Relaxed point defects in Li2ZnGeSe4 (I-4)

Each is one defect in a periodic cell, named by the atoms that it adds and removes. Nearby atoms may have rearranged, and its site needn't be the most stable one. Unless it was free, the lattice is the bulk crystal's, which may come from another functional.

Se in place of one Li atom (Ge6Li11Se25Zn6, charge -2, atomic moments summing to 0.6 μB), loosely relaxed in r2SCAN+rVV10:
48
Lattice="-8.7753 2.9251 -5.3687 -2.9251 8.7753 5.3687 2.9251 8.7753 -5.3687" pbc="T T T"
Li -5.891 11.763 -10.387
Zn -3.24 11.759 -8.189
Li -5.824 8.702 -7.994
Se -7.011 13.065 -6.801
Se -7.252 7.189 -6.669
Se -4.446 10.281 -6.649
Ge -0.366 11.252 -5.933
Li -8.587 14.661 -5.568
Ge -5.909 5.837 -5.262
Li -2.908 8.721 -5.326
Ge -5.864 11.644 -5.325
Li -8.8 8.64 -5.219
Li -2.864 14.567 -5.227
Ge -5.753 17.578 -5.229
Se -4.487 7.278 -4.005
Se -1.397 10.181 -3.971
Se -7.22 10.256 -3.955
Se -7.173 16.111 -3.979
Se -7.435 4.723 -3.883
Se 1.336 7.174 -3.902
Se -4.503 13.027 -3.93
Se -9.775 7.352 -3.206
Li -2.927 5.844 -2.598
Zn -5.842 8.737 -2.577
Zn 0.065 8.851 -2.606
Li -8.788 11.704 -2.625
Li -2.844 11.67 -2.638
Zn -5.857 14.57 -2.601
Se -4.687 4.391 -1.61
Se -1.435 7.464 -1.3
Se -1.458 13.357 -1.339
Se -4.296 15.934 -1.286
Se -4.31 10.139 -1.247
Se -7.387 13.247 -1.218
Se -7.291 7.416 -1.143
Se -10.107 10.367 -0.953
Ge -2.837 8.794 0.038
Li -5.88 11.656 0.143
Ge -2.907 14.572 0.075
Se -2.396 4.502 0.266
Se -1.407 10.246 1.25
Se -4.091 7.334 1.401
Se -4.253 13.162 1.427
Se -7.44 10.191 1.582
Li -5.752 8.664 2.668
Zn -2.846 11.585 2.726
Zn -2.644 6.026 2.968
Se -4.198 10.03 3.96

Li in place of one Se atom (Ge6Li13Se23Zn6, charge +1), relaxed in r2SCAN+rVV10:
48
Lattice="-8.7753 2.9251 -5.3687 -2.9251 8.7753 5.3687 2.9251 8.7753 -5.3687" pbc="T T T"
Li -5.638 12.427 -8.94
Li -5.849 8.624 -8.174
Zn -2.519 11.53 -7.692
Se -4.529 10.521 -7.014
Li -6.459 15.273 -7.016
Se -7.248 12.993 -6.837
Se -7.167 7.223 -6.669
Li -3.008 8.739 -5.561
Li -8.662 8.742 -5.394
Ge -5.828 11.734 -5.384
Ge 0.099 11.694 -5.268
Ge -6.075 5.607 -5.125
Se -7.082 16.152 -4.189
Se -4.455 7.229 -4.15
Se 1.335 7.226 -4.056
Se -7.094 10.286 -4.07
Se -1.388 10.275 -4.106
Se -4.466 13.126 -4.08
Li -2.886 5.937 -2.783
Zn -5.618 8.784 -2.789
Zn -0.129 8.695 -2.74
Li -8.613 11.741 -2.734
Li -2.871 11.729 -2.711
Zn -5.87 14.616 -2.673
Se -4.231 15.999 -1.455
Se -7.397 13.346 -1.357
Se -1.444 13.317 -1.38
Se -1.496 7.375 -1.268
Se -7.207 7.554 -1.342
Se -10.055 10.227 -1.341
Se -4.225 10.156 -1.335
Se -1.379 1.634 -1.24
Se -4.167 4.387 -1.213
Li -0.793 16.732 -0.98
Li -5.785 11.835 -0.224
Ge -2.949 14.591 -0.051
Ge -2.845 8.824 0.029
Ge -8.633 8.893 -0.007
Li -0.082 11.646 -0.005
Li -5.803 5.952 0.098
Se -7.297 10.371 1.283
Se -4.274 13.204 1.294
Se -1.397 4.264 1.429
Se -1.52 10.19 1.409
Se -4.174 7.439 1.452
Zn -2.744 5.855 2.647
Li -5.79 8.958 2.635
Zn -2.821 11.827 2.718

Li in place of one Se atom (Ge6Li13Se23Zn6, charge +3), relaxed in r2SCAN+rVV10:
48
Lattice="-8.7753 2.9251 -5.3687 -2.9251 8.7753 5.3687 2.9251 8.7753 -5.3687" pbc="T T T"
Li -5.625 11.765 -9.055
Li -5.849 8.58 -8.326
Zn -2.525 11.395 -7.462
Se -7.087 12.916 -6.997
Li -6.398 15.238 -6.992
Se -4.507 10.288 -6.857
Se -7.312 7.283 -6.697
Ge -5.495 6.308 -5.762
Li -2.838 8.769 -5.405
Ge -5.819 11.702 -5.41
Li -8.767 8.891 -5.268
Se -7.09 16.066 -4.282
Se -4.39 13.072 -4.149
Se 1.214 7.132 -3.986
Se -4.464 7.29 -3.98
Se -1.316 10.321 -4.037
Se -7.191 10.41 -4.023
Zn -5.659 14.684 -2.877
Li -2.857 5.794 -2.724
Zn -0.15 8.7 -2.68
Zn -5.788 8.969 -2.717
Li -2.841 11.747 -2.715
Li -8.824 11.752 -2.672
Se -7.332 13.41 -1.49
Se -4.228 10.207 -1.363
Se -1.451 13.346 -1.413
Se -4.246 16 -1.4
Se -1.575 7.378 -1.283
Se -7.221 7.632 -1.296
Se -4.166 4.349 -1.156
Se -10.174 10.322 -1.163
Se -1.306 1.606 -1.124
Li -1.026 16.625 -0.974
Li -0.054 11.536 -0.265
Li -5.813 11.772 -0.153
Ge -2.907 8.826 0.017
Ge -8.673 8.937 0.034
Ge -2.985 14.502 -0.048
Li -5.763 6.001 0.088
Ge -2.757 2.96 0.169
Se -1.482 10.215 1.283
Se -7.378 10.426 1.348
Se -4.307 13.125 1.314
Se -1.37 4.338 1.506
Se -4.216 7.502 1.485
Zn -2.89 11.629 2.619
Zn -2.742 5.945 2.667
Li -5.813 9.045 2.682

Li in place of one Se atom (Ge6Li13Se23Zn6, charge -1), loosely relaxed in r2SCAN+rVV10:
48
Lattice="-8.7753 2.9251 -5.3687 -2.9251 8.7753 5.3687 2.9251 8.7753 -5.3687" pbc="T T T"
Li -5.818 11.585 -10.159
Li -5.84 8.614 -8.163
Zn -2.709 11.513 -7.655
Li -6.13 14.988 -7.52
Se -7.281 7.185 -6.853
Se -4.546 10.291 -6.802
Se -7.242 12.926 -6.849
Ge -6.187 5.622 -5.38
Li -2.866 8.791 -5.411
Ge -5.916 11.637 -5.377
Li -3.048 14.679 -5.04
Se -4.55 7.286 -4.292
Se -1.249 10.332 -4.201
Se -7.159 16.105 -4.165
Se -7.286 10.21 -4.094
Se -4.586 12.984 -3.975
Se 1.21 7.074 -3.942
Li -3.08 5.831 -2.854
Li -6.055 5.94 -2.897
Zn -0.177 8.726 -2.793
Zn -5.742 8.793 -2.816
Li -2.807 11.626 -2.8
Li -8.848 11.673 -2.759
Zn -5.939 14.589 -2.677
Se -4.733 4.649 -1.353
Se -1.627 7.34 -1.425
Se -4.308 10.163 -1.417
Se -7.489 13.252 -1.424
Se -1.518 13.308 -1.426
Se -4.323 15.912 -1.39
Se -7.169 7.482 -1.216
Se -0.982 1.274 -1.136
Se -10.265 10.378 -1.113
Ge -2.647 2.993 -0.243
Li 0.009 11.68 -0.184
Li -0.03 5.771 -0.123
Ge -2.946 8.759 -0.082
Li -5.946 11.708 -0.136
Ge -8.741 8.9 0.005
Ge -3.002 14.497 -0.016
Se -1.506 10.167 1.144
Se -4.359 13.062 1.309
Se -4.255 7.443 1.367
Se -1.453 4.464 1.488
Se -7.335 10.234 1.466
Zn -2.87 11.554 2.64
Zn -2.836 6.008 2.738
Li -5.653 8.842 2.897

Li in place of one Se atom (Ge6Li13Se23Zn6, charge +2, atomic moments summing to 0.6 μB), relaxed in r2SCAN+rVV10:
48
Lattice="-8.7753 2.9251 -5.3687 -2.9251 8.7753 5.3687 2.9251 8.7753 -5.3687" pbc="T T T"
Li -5.713 11.934 -9.044
Li -5.793 8.578 -8.278
Zn -2.505 11.436 -7.532
Li -6.387 15.223 -6.989
Se -4.505 10.374 -6.929
Se -7.158 12.933 -6.945
Se -7.246 7.326 -6.725
Li -2.91 8.742 -5.504
Ge -5.815 5.934 -5.437
Ge -5.822 11.707 -5.409
Li -8.718 8.812 -5.319
Ge 0.158 11.712 -5.201
Se -7.064 16.089 -4.282
Se -4.407 13.101 -4.152
Se -4.417 7.292 -4.064
Se -1.35 10.287 -4.071
Se 1.238 7.127 -3.981
Se -7.138 10.35 -4.042
Zn -5.667 8.896 -2.765
Zn -5.724 14.661 -2.804
Li -2.872 5.882 -2.74
Zn -0.167 8.683 -2.694
Li -2.849 11.746 -2.73
Li -8.722 11.751 -2.693
Se -7.337 13.405 -1.481
Se -1.45 13.336 -1.395
Se -4.212 16.004 -1.427
Se -7.213 7.637 -1.344
Se -4.227 10.217 -1.341
Se -4.137 4.351 -1.173
Se -1.55 7.386 -1.239
Se -10.155 10.325 -1.212
Se -1.29 1.603 -1.11
Li -1.024 16.609 -0.976
Li -0.071 11.57 -0.166
Li -5.841 11.822 -0.211
Ge -8.66 8.94 -0.005
Ge -2.888 8.855 0.037
Ge -2.992 14.511 -0.039
Li -5.772 6.002 0.051
Se -7.345 10.412 1.319
Se -4.326 13.14 1.311
Se -1.508 10.226 1.359
Se -1.387 4.32 1.511
Se -4.213 7.491 1.469
Zn -2.747 5.939 2.666
Li -5.776 9.054 2.668
Zn -2.856 11.749 2.703

Li in place of one Se atom (Ge6Li13Se23Zn6, charge -2, atomic moments summing to 0.7 μB), loosely relaxed in r2SCAN+rVV10:
48
Lattice="-8.7753 2.9251 -5.3687 -2.9251 8.7753 5.3687 2.9251 8.7753 -5.3687" pbc="T T T"
Li -5.744 11.563 -10.077
Li -5.829 8.511 -8.326
Zn -2.585 11.573 -7.565
Se -4.541 10.323 -6.988
Se -7.201 12.936 -7.021
Li -6.449 15.334 -6.896
Se -7.233 7.193 -6.846
Li -2.906 8.757 -5.568
Ge -5.931 11.624 -5.52
Ge -6.148 5.604 -5.369
Li -3.155 14.821 -5.06
Se -4.512 7.279 -4.302
Se -1.281 10.286 -4.308
Se -7.23 15.895 -4.342
Se -7.257 10.219 -4.17
Se -4.597 12.947 -4.09
Se 1.175 7.041 -4.001
Li -6.2 5.96 -2.873
Zn -0.212 8.713 -2.86
Zn -5.71 8.817 -2.862
Li -2.803 11.609 -2.905
Li -3.095 5.814 -2.822
Zn -6.007 14.495 -2.779
Li -8.834 11.618 -2.738
Li -2.64 17.621 -2.288
Se -1.544 13.278 -1.482
Se -4.349 15.831 -1.485
Se -1.61 7.336 -1.403
Se -4.266 10.176 -1.437
Se -7.46 13.186 -1.394
Se -4.794 4.786 -1.308
Se -7.172 7.619 -1.279
Se -10.271 10.376 -1.115
Se -0.922 1.336 -1.008
Li -0.125 11.519 -0.299
Ge -2.61 3.061 -0.222
Li -0.039 5.708 -0.075
Ge -2.956 8.749 -0.066
Li -5.898 11.677 -0.098
Ge -3.039 14.445 -0.06
Ge -8.669 8.999 0.17
Se -1.511 10.133 1.183
Se -4.356 13.036 1.328
Se -4.274 7.466 1.401
Se -1.402 4.412 1.619
Se -7.049 10.366 1.707
Zn -2.812 6.018 2.736
Zn -2.853 11.548 2.693

Li in place of one Ge atom (Ge5Li13Se24Zn6, charge -3), relaxed in r2SCAN+rVV10:
48
Lattice="-8.7753 2.9251 -5.3687 -2.9251 8.7753 5.3687 2.9251 8.7753 -5.3687" pbc="T T T"
Li -5.882 11.673 -10.554
Zn -2.915 11.524 -8.057
Li -5.952 14.601 -8.079
Li -5.738 8.789 -8.042
Se -4.409 10.313 -6.777
Se -7.264 7.206 -6.745
Se -7.322 13.187 -6.717
Ge -5.859 5.833 -5.399
Li -3.055 8.844 -5.424
Li -8.735 8.851 -5.389
Li -5.859 11.723 -5.373
Ge -0.045 11.731 -5.379
Ge -5.817 17.492 -5.367
Li -2.957 14.501 -5.305
Li -8.703 14.569 -5.313
Se -1.44 10.346 -4.091
Se -7.158 4.443 -4.003
Se -4.535 7.241 -4.037
Se -7.308 10.24 -4.019
Se -7.121 16.119 -3.983
Se 1.284 7.25 -3.868
Se -4.374 13.088 -3.939
Zn -6.039 8.767 -2.762
Li -2.915 5.862 -2.741
Li -8.773 11.572 -2.683
Zn -5.629 14.599 -2.725
Li -2.943 17.554 -2.679
Zn -0.021 9.006 -2.609
Li -2.887 11.789 -2.612
Zn 0.014 14.615 -2.649
Se -4.305 4.269 -1.434
Se -1.541 7.447 -1.385
Se -4.31 10.051 -1.426
Se -7.402 13.329 -1.45
Se -1.52 1.551 -1.285
Se -7.379 7.319 -1.313
Se -10.218 10.12 -1.234
Se -1.448 13.283 -1.204
Se -4.32 16.045 -1.219
Li -5.832 11.72 -0.248
Ge -2.956 8.743 -0.014
Ge -2.902 14.662 0.057
Se -7.311 10.19 1.201
Se -1.582 4.394 1.263
Se -4.304 13.175 1.289
Se -4.303 7.333 1.352
Se -1.607 10.123 1.373
Zn -2.946 11.677 2.688

Zn in place of one Se atom (Ge6Li12Se23Zn7, charge +2), relaxed in r2SCAN+rVV10:
48
Lattice="-8.7753 2.9251 -5.3687 -2.9251 8.7753 5.3687 2.9251 8.7753 -5.3687" pbc="T T T"
Li -5.909 8.738 -8.042
Zn -2.683 11.372 -7.424
Se -7.301 7.223 -6.654
Se -7.174 13.065 -6.683
Se -4.513 10.228 -6.592
Ge -6.002 5.724 -5.36
Ge -5.897 17.541 -5.359
Ge -5.832 11.719 -5.286
Li -8.718 14.632 -5.35
Li -3.005 8.647 -5.16
Ge 0.034 11.731 -5.235
Se -7.2 10.291 -4.024
Se -1.344 10.324 -3.957
Se -4.395 13.092 -4.012
Se -7.175 16.192 -3.973
Se -4.649 7.071 -3.936
Se 1.316 7.264 -3.944
Li -8.708 11.801 -2.87
Zn -0.143 14.629 -2.784
Li -8.741 5.851 -2.655
Li -2.914 5.862 -2.673
Zn -5.834 8.79 -2.706
Zn -5.675 14.696 -2.741
Zn -0.006 8.809 -2.594
Li -2.853 11.74 -2.584
Se -7.353 13.404 -1.506
Se -4.328 10.144 -1.37
Se -1.513 1.684 -1.286
Se -1.563 7.446 -1.299
Se -7.368 7.493 -1.3
Se -10.117 10.291 -1.311
Se -4.298 16.086 -1.301
Se -4.285 4.345 -1.216
Se -1.477 13.358 -1.243
Li -0.817 16.913 -0.745
Li -5.778 11.863 -0.224
Li -0.021 5.9 -0.006
Ge -2.934 8.844 0.011
Li -5.848 5.946 0.074
Zn -9.198 12.102 0.141
Ge -2.966 14.668 0.067
Se -7.577 10.486 1.236
Se -1.599 10.255 1.34
Se -4.346 13.239 1.315
Se -1.534 4.397 1.437
Se -4.334 7.535 1.439
Li -5.941 9.034 2.679
Zn -2.937 11.792 2.677

Zn in place of one Se atom (Ge6Li12Se23Zn7, charge +4), loosely relaxed in r2SCAN+rVV10:
48
Lattice="-8.7753 2.9251 -5.3687 -2.9251 8.7753 5.3687 2.9251 8.7753 -5.3687" pbc="T T T"
Li -5.785 8.899 -8.108
Li -5.878 14.69 -7.929
Zn -2.694 11.266 -7.263
Se -7.464 7.402 -6.855
Se -7.133 12.994 -6.7
Se -4.502 10.122 -6.359
Ge -5.83 6.357 -5.738
Ge -5.882 11.696 -5.211
Ge -5.887 17.387 -5.218
Li -2.882 14.598 -5.141
Li -2.956 8.711 -4.818
Se 1.285 7.252 -3.926
Se -7.343 10.344 -3.94
Se -1.225 10.395 -3.933
Se -4.452 13.016 -3.866
Se -7.275 16.042 -3.942
Se -4.866 7.007 -3.818
Li -9.129 11.682 -3.016
Zn -5.568 14.786 -2.78
Li -2.954 5.749 -2.704
Zn -6.069 8.833 -2.606
Zn -0.008 8.795 -2.585
Li -2.78 11.71 -2.569
Li -2.889 17.678 -2.516
Se -7.678 13.414 -1.557
Se -4.348 10.104 -1.529
Se -1.656 7.438 -1.428
Se -1.427 1.719 -1.285
Se -1.5 13.435 -1.337
Se -4.311 4.312 -1.195
Se -7.344 7.374 -1.156
Se -10.144 10.129 -1.174
Se -4.433 16.146 -1.188
Li -5.583 11.912 -0.397
Zn -8.529 11.643 -0.252
Li -0.456 17.256 -0.268
Li 0.039 11.718 -0.203
Ge -3.007 8.824 -0.095
Li -0.105 6.056 -0.038
Ge -2.952 14.711 0.012
Ge -2.806 3.014 0.126
Se -1.638 10.323 1.1
Se -4.371 13.273 1.226
Se -1.445 4.459 1.404
Se -4.319 7.55 1.402
Se -7.519 10.287 1.413
Zn -3.033 5.884 2.504
Zn -3.021 11.715 2.47

Zn in place of one Se atom (Ge6Li12Se23Zn7, charge -2), relaxed in r2SCAN+rVV10:
48
Lattice="-8.7753 2.9251 -5.3687 -2.9251 8.7753 5.3687 2.9251 8.7753 -5.3687" pbc="T T T"
Li -5.698 11.874 -10.159
Li -5.73 8.7 -8.451
Zn -3.264 11.629 -8.126
Se -7.187 7.42 -6.917
Li -6.311 15.2 -6.869
Se -4.558 10.157 -6.704
Se -7.289 12.894 -6.707
Li -2.658 8.896 -5.64
Ge -5.859 6.008 -5.435
Li -8.738 8.702 -5.333
Ge -5.91 11.526 -5.343
Li -2.792 14.444 -5.302
Se -4.132 7.381 -4.364
Se -7.017 16.114 -4.421
Se -4.519 12.961 -4.067
Se 1.23 7.244 -4.05
Se -1.336 10.303 -3.988
Se -7.209 10.169 -3.896
Zn -6.829 4.987 -3.44
Zn -5.607 8.545 -2.873
Zn -5.899 14.623 -2.87
Li -3.071 5.854 -2.698
Li -8.875 11.697 -2.66
Zn -0.133 8.672 -2.643
Li -2.962 11.638 -2.627
Se -6.834 6.747 -1.837
Se -7.413 13.351 -1.478
Se -4.235 15.931 -1.55
Se -4.287 4.145 -1.275
Se -1.607 7.347 -1.251
Se -4.426 10.072 -1.323
Se -1.522 13.275 -1.344
Se -10.416 10.479 -1.129
Se -1.255 1.652 -1.028
Ge -8.488 9.039 -0.374
Ge -3.003 8.773 0.033
Li -0.05 11.637 0.022
Li -6.033 11.735 -0.01
Ge -2.996 14.594 -0.047
Ge -2.821 3.002 0.162
Se -1.644 10.2 1.337
Se -4.369 13.203 1.305
Se -4.375 7.418 1.388
Se -7.443 10.252 1.517
Se -1.506 4.398 1.608
Zn -2.918 11.809 2.726
Zn -2.918 6.068 2.826
Li -5.695 9 2.833

Zn in place of one Se atom (Ge6Li12Se23Zn7, charge -4), relaxed in r2SCAN+rVV10:
48
Lattice="-8.7753 2.9251 -5.3687 -2.9251 8.7753 5.3687 2.9251 8.7753 -5.3687" pbc="T T T"
Li -5.744 11.582 -10.379
Li -5.777 8.717 -8.274
Zn -3.299 11.144 -8.151
Li -6.175 14.737 -7.933
Se -7.246 7.326 -6.871
Se -4.245 9.652 -6.668
Se -7.535 13.234 -6.674
Ge -5.675 11.661 -5.586
Li -8.683 8.929 -5.459
Ge -5.944 6.043 -5.29
Li -3.042 14.516 -5.323
Li -2.648 8.797 -5.16
Li -8.83 14.612 -5.211
Se -1.32 10.54 -4.176
Se -7.08 16.077 -4.153
Se -4.345 7.401 -4.071
Se -7.173 10.326 -4.014
Se 1.24 7.278 -3.893
Zn -6.923 4.391 -3.807
Se -4.396 13.095 -3.818
Zn -5.806 8.792 -2.772
Li -3.175 5.732 -2.664
Zn -0.136 9.02 -2.749
Li -8.717 11.685 -2.653
Li -2.8 11.706 -2.591
Zn -5.779 14.634 -2.649
Se -5.193 4.469 -1.903
Se -7.305 7.318 -1.441
Se -1.614 7.451 -1.44
Se -7.45 13.422 -1.35
Se -4.338 10.146 -1.291
Se -10.193 10.187 -1.251
Se -4.337 16.054 -1.268
Se -1.228 1.376 -1.181
Se -1.382 13.259 -1.216
Ge -2.856 3.156 -0.37
Ge -8.683 8.727 -0.118
Li -5.924 11.809 -0.095
Ge -2.964 8.73 0.008
Ge -2.932 14.623 0.028
Se -7.332 10.132 1.244
Se -1.406 4.514 1.255
Se -4.308 7.274 1.329
Se -1.586 10.101 1.364
Se -4.328 13.156 1.375
Zn -2.814 5.822 2.684
Li -5.725 8.8 2.771
Zn -2.927 11.631 2.76

Zn in place of one Se atom (Ge6Li12Se23Zn7, charge +3, atomic moments summing to 0.6 μB), relaxed in r2SCAN+rVV10:
48
Lattice="-8.7753 2.9251 -5.3687 -2.9251 8.7753 5.3687 2.9251 8.7753 -5.3687" pbc="T T T"
Li -5.853 8.783 -8.071
Li -5.899 14.699 -7.909
Zn -2.694 11.345 -7.372
Se -7.341 7.244 -6.744
Se -7.176 13.016 -6.668
Se -4.491 10.165 -6.511
Ge -5.945 5.858 -5.503
Li -8.735 14.617 -5.401
Ge -5.848 11.677 -5.272
Ge -5.873 17.557 -5.349
Ge 0.039 11.759 -5.201
Li -2.945 14.717 -5.192
Li -2.945 8.689 -5.043
Se -7.229 10.241 -4.037
Se -7.185 16.182 -4.011
Se -4.686 7.017 -3.918
Se 1.294 7.246 -3.92
Se -1.317 10.351 -3.909
Se -4.439 13.042 -3.938
Li -8.77 11.768 -2.993
Zn -5.613 14.788 -2.803
Zn -5.867 8.781 -2.699
Li -2.931 5.785 -2.64
Zn -0.022 8.785 -2.577
Li -2.823 11.745 -2.543
Se -7.367 13.373 -1.585
Se -4.321 10.118 -1.422
Se -1.519 1.712 -1.261
Se -1.607 7.43 -1.323
Se -10.098 10.287 -1.323
Se -4.339 16.105 -1.257
Se -4.342 4.346 -1.151
Se -7.337 7.476 -1.247
Se -1.474 13.389 -1.247
Li -0.73 16.991 -0.633
Li -5.732 11.817 -0.257
Zn -8.919 12.062 -0.101
Li -0.052 5.912 -0.044
Ge -2.966 8.824 -0.004
Ge -2.973 14.667 0.069
Se -1.626 10.266 1.284
Se -7.565 10.501 1.272
Se -4.379 13.231 1.281
Se -1.52 4.439 1.439
Se -4.359 7.562 1.461
Zn -3.084 5.878 2.563
Zn -2.992 11.756 2.614
Li -5.932 9.035 2.739

Zn in place of one Se atom (Ge6Li12Se23Zn7, charge +1, atomic moments summing to 0.7 μB), relaxed in r2SCAN+rVV10:
48
Lattice="-8.7753 2.9251 -5.3687 -2.9251 8.7753 5.3687 2.9251 8.7753 -5.3687" pbc="T T T"
Li -5.84 8.7 -8.092
Li -5.849 14.467 -8.104
Zn -2.646 11.573 -7.375
Se -7.291 7.246 -6.677
Se -4.502 10.337 -6.698
Se -7.237 13.024 -6.653
Ge -6.021 5.703 -5.372
Li -8.757 14.651 -5.385
Li -2.976 8.733 -5.325
Ge -5.862 11.678 -5.28
Ge 0.033 11.816 -5.159
Li -2.984 14.75 -5.148
Se -4.522 7.097 -4.133
Se -7.189 16.138 -4.068
Se -7.178 10.216 -4.002
Se -1.354 10.326 -3.964
Se -4.45 13.041 -3.97
Se 1.282 7.237 -3.935
Li -8.787 11.73 -2.925
Zn -5.795 8.605 -2.751
Zn -5.773 14.68 -2.772
Li -2.959 5.852 -2.684
Zn -0.052 8.776 -2.583
Li -2.899 11.691 -2.564
Se -7.418 13.332 -1.557
Se -7.281 7.189 -1.479
Se -4.395 10.082 -1.389
Se -4.316 16.063 -1.37
Se -1.598 7.425 -1.273
Se -10.112 10.286 -1.292
Se -1.518 13.364 -1.282
Se -1.526 1.766 -1.228
Se -4.282 4.5 -1.039
Li -0.637 17.109 -0.533
Li -5.805 11.855 -0.236
Li -0.03 5.868 0.019
Ge -8.62 8.681 -0.034
Ge -2.977 8.848 0.019
Ge -2.991 14.674 0.032
Zn -9.067 12.035 0.134
Se -1.63 10.282 1.311
Se -4.37 13.242 1.283
Se -7.461 10.695 1.396
Se -1.528 4.424 1.548
Se -4.358 7.583 1.491
Zn -3.031 5.965 2.691
Li -5.945 9.09 2.744
Zn -2.947 11.829 2.67

Zn in place of one Se atom (Ge6Li12Se23Zn7, charge -1, atomic moments summing to 0.6 μB), loosely relaxed in r2SCAN+rVV10:
48
Lattice="-8.7753 2.9251 -5.3687 -2.9251 8.7753 5.3687 2.9251 8.7753 -5.3687" pbc="T T T"
Li -5.833 11.758 -10.274
Li -5.745 8.671 -8.399
Zn -2.936 11.703 -7.856
Se -7.212 7.359 -6.901
Li -6.436 15.235 -6.863
Se -4.529 10.257 -6.785
Se -7.275 12.908 -6.732
Li -2.732 8.864 -5.616
Ge -5.891 5.899 -5.503
Li -8.76 8.693 -5.362
Ge -5.895 11.562 -5.351
Ge 0.138 11.755 -5.162
Li -2.827 14.488 -5.246
Se -4.236 7.312 -4.383
Se -7.028 16.137 -4.385
Se 1.212 7.196 -4.005
Se -7.203 10.161 -3.963
Se -1.344 10.295 -4
Se -4.514 12.969 -4.048
Zn -6.646 5.097 -3.325
Zn -5.656 8.537 -2.884
Zn -5.891 14.634 -2.859
Li -3.013 5.864 -2.76
Li -8.868 11.664 -2.744
Zn -0.143 8.678 -2.634
Li -2.945 11.639 -2.621
Se -6.95 6.829 -1.733
Se -7.424 13.304 -1.537
Se -4.256 15.941 -1.527
Se -4.419 10.043 -1.374
Se -1.616 7.339 -1.265
Se -1.514 13.282 -1.348
Se -4.213 4.253 -1.192
Se -10.341 10.442 -1.158
Se -1.284 1.643 -1.056
Ge -8.482 9.016 -0.289
Li -5.973 11.736 -0.115
Ge -2.999 14.586 -0.055
Ge -3.023 8.753 0.02
Li -0.07 11.625 0.029
Se -1.663 10.182 1.317
Se -4.38 13.18 1.265
Se -4.387 7.432 1.413
Se -7.387 10.358 1.478
Se -1.491 4.403 1.617
Zn -2.943 11.785 2.685
Zn -2.924 6.063 2.815
Li -5.736 9.006 2.83

Zn in place of one Ge atom (Ge5Li12Se24Zn7, charge -2), relaxed in r2SCAN+rVV10:
48
Lattice="-8.7753 2.9251 -5.3687 -2.9251 8.7753 5.3687 2.9251 8.7753 -5.3687" pbc="T T T"
Li -5.869 11.688 -10.637
Li -5.913 14.608 -8.06
Li -5.789 8.773 -8.045
Zn -2.944 11.58 -8.044
Se -4.426 10.294 -6.757
Se -7.26 7.207 -6.717
Se -7.289 13.135 -6.723
Ge -5.852 5.843 -5.376
Li -8.753 8.831 -5.357
Li -3.01 8.812 -5.413
Zn -5.849 11.704 -5.37
Ge -0.032 11.714 -5.379
Li -8.727 14.583 -5.367
Ge -5.833 17.511 -5.364
Li -2.95 14.553 -5.321
Se -1.402 10.315 -4.071
Se -7.18 4.447 -4.008
Se -4.519 7.245 -4.018
Se -7.277 10.262 -4.011
Se -4.414 13.103 -3.978
Se -7.163 16.122 -4.007
Se 1.319 7.245 -3.942
Li -2.921 5.853 -2.709
Zn -5.969 8.788 -2.732
Li -8.768 11.622 -2.683
Li -2.912 11.749 -2.667
Zn -5.721 14.593 -2.722
Zn 0.008 14.618 -2.662
Li -2.939 17.55 -2.684
Zn 0.011 8.912 -2.638
Se -4.323 4.267 -1.397
Se -1.529 7.439 -1.368
Se -4.315 10.089 -1.386
Se -7.393 13.308 -1.398
Se -1.521 1.559 -1.313
Se -7.375 7.364 -1.32
Se -10.203 10.122 -1.274
Se -1.488 13.277 -1.27
Se -4.325 16.016 -1.274
Li -5.843 11.712 -0.134
Ge -2.937 8.761 -0.011
Ge -2.915 14.649 0.028
Se -1.584 4.359 1.296
Se -4.286 7.356 1.348
Se -7.36 10.182 1.26
Se -4.291 13.197 1.314
Se -1.586 10.149 1.361
Zn -2.929 11.69 2.691

Zn in place of one Ge atom (Ge5Li12Se24Zn7, charge -1, atomic moments summing to 0.7 μB), relaxed in r2SCAN+rVV10:
48
Lattice="-8.7753 2.9251 -5.3687 -2.9251 8.7753 5.3687 2.9251 8.7753 -5.3687" pbc="T T T"
Li -5.868 11.685 -10.658
Li -5.873 14.583 -8.052
Li -5.805 8.762 -8.032
Zn -2.909 11.601 -8.044
Se -4.423 10.321 -6.753
Se -7.261 7.19 -6.715
Se -7.305 13.106 -6.705
Ge -5.848 5.828 -5.386
Li -2.985 8.786 -5.41
Ge -0.019 11.703 -5.376
Ge -5.836 17.531 -5.363
Zn -5.819 11.676 -5.325
Li -8.756 14.602 -5.343
Li -2.902 14.594 -5.343
Se -1.406 10.318 -4.054
Se -7.172 4.426 -4.013
Se -4.519 7.247 -4.035
Se -7.3 10.249 -4.034
Se -4.445 13.166 -4.018
Se -7.171 16.137 -4.018
Se 1.329 7.246 -3.946
Li -2.922 5.848 -2.718
Zn -5.936 8.785 -2.742
Li -8.776 11.64 -2.693
Li -2.921 11.762 -2.678
Zn -5.756 14.631 -2.696
Zn 0.006 14.631 -2.662
Li -2.935 17.55 -2.681
Zn -0.007 8.86 -2.634
Se -4.313 4.272 -1.378
Se -1.546 7.428 -1.361
Se -4.325 10.106 -1.399
Se -7.382 13.293 -1.4
Se -1.523 1.555 -1.312
Se -7.378 7.384 -1.337
Se -10.194 10.129 -1.29
Se -1.503 13.286 -1.291
Se -4.316 16.015 -1.277
Li -5.845 11.712 -0.11
Li 0.001 5.859 0
Ge -2.944 8.773 -0.013
Ge -2.919 14.646 0.036
Se -1.584 4.329 1.338
Se -4.283 7.37 1.348
Se -7.357 10.179 1.271
Se -4.29 13.198 1.319
Se -1.592 10.153 1.352
Zn -2.938 11.685 2.689
